Relaxed crystal structures

MgSiTeO6 (P42nm), relaxed in r2SCAN:
{"group": "P4_2nm", "cell": {"a": 4.473, "c": 8.699}, "sites": [["Te", "2a", 0, 0, 0], ["Mg", "2a", 0, 0, 0.3334], ["Si", "2a", 0, 0, 0.6631], ["O", "4c", 0.3058, 0.3058, 0.0141], ["O", "4c", 0.3169, 0.3169, 0.3221], ["O", "4c", 0.2883, 0.2883, 0.658]]}

ScAlTeO6 (P42nm), relaxed in r2SCAN:
{"group": "P4_2nm", "cell": {"a": 4.606, "c": 9.069}, "sites": [["Te", "2a", 0, 0, 0], ["Sc", "2a", 0, 0, 0.3352], ["Al", "2a", 0, 0, 0.665], ["O", "4c", 0.2972, 0.2972, 0.0104], ["O", "4c", 0.3173, 0.3173, 0.3326], ["O", "4c", 0.2975, 0.2975, 0.6544]]}

ScGaTeO6 (P42nm), relaxed in r2SCAN:
{"group": "P4_2nm", "cell": {"a": 4.657, "c": 9.199}, "sites": [["Te", "2a", 0, 0, 0], ["Sc", "2a", 0, 0, 0.3355], ["Ga", "2a", 0, 0, 0.6654], ["O", "4c", 0.2939, 0.2939, 0.0059], ["O", "4c", 0.3148, 0.3148, 0.3376], ["O", "4c", 0.3031, 0.3031, 0.6549]]}

ScAlTeO6 (P42nm), relaxed in HSEsol:
{"group": "P4_2nm", "cell": {"a": 4.567, "c": 9.001}, "sites": [["Te", "2a", 0, 0, 0], ["Sc", "2a", 0, 0, 0.3352], ["Al", "2a", 0, 0, 0.665], ["O", "4c", 0.2966, 0.2966, 0.0102], ["O", "4c", 0.3173, 0.3173, 0.3333], ["O", "4c", 0.298, 0.298, 0.6541]]}

ScAlTeO6 (P321), relaxed in r2SCAN:
{"group": "P321", "cell": {"a": 8.494, "c": 4.635}, "sites": [["Te", "1a", 0, 0, 0], ["Te", "2d", "1/3", "2/3", 0.5031], ["Sc", "3e", 0.366, 0, 0], ["Al", "3f", 0.6987, 0, 0.5], ["O", "6g", 0.1099, -0.1059, 0.7668], ["O", "6g", 0.4146, -0.4682, 0.7266], ["O", "6g", 0.219, -0.2263, 0.2829]]}

ScAlTeO6 (P-31c), relaxed in r2SCAN:
{"group": "P-31c", "cell": {"a": 4.957, "c": 9.15}, "sites": [["Sc", "2b", 0, 0, 0], ["Al", "2c", "1/3", "2/3", 0.25], ["Te", "2d", "2/3", "1/3", 0.25], ["O", "12i", 0.0026, 0.355, 0.1361]]}
